Relaxed surfaces of LaPt2Ge2 (P21/c)

Miller indices refer to the conventional cell with roughly a = 9.9 Å, b = 4.4 Å, c = 8.8 Å, beta = 90.6°. A slab's termination, or an adsorbate's site, needn't be the most stable one. Unless it was free, the lattice is the bulk crystal's, which may come from another functional.

A (001) slab (8 Ge, 4 La and 8 Pt atoms), relaxed in RPBE:
20
Lattice="4.5229 0 0 0 9.9808 0 0 0 22.6713" pbc="T T F"
Ge 3.41 5.074 7.783
Ge 1.166 8.937 7.868
Pt 1.147 6.337 8.022
La 1.15 2.619 8.164
Pt 3.432 0.039 8.259
La 3.403 7.527 10.101
Pt 1.171 0.118 10.217
Pt 3.4 3.909 10.19
Ge 1.139 5.065 10.192
Ge 3.422 1.432 10.357
Ge 1.101 8.703 12.314
Pt 3.352 0.037 12.454
Ge 3.383 5.07 12.479
Pt 1.123 6.226 12.481
La 1.12 2.608 12.57
Pt 1.091 0.116 14.412
La 3.373 7.516 14.507
Pt 3.376 3.799 14.65
Ge 3.357 1.198 14.803
Ge 1.113 5.061 14.888
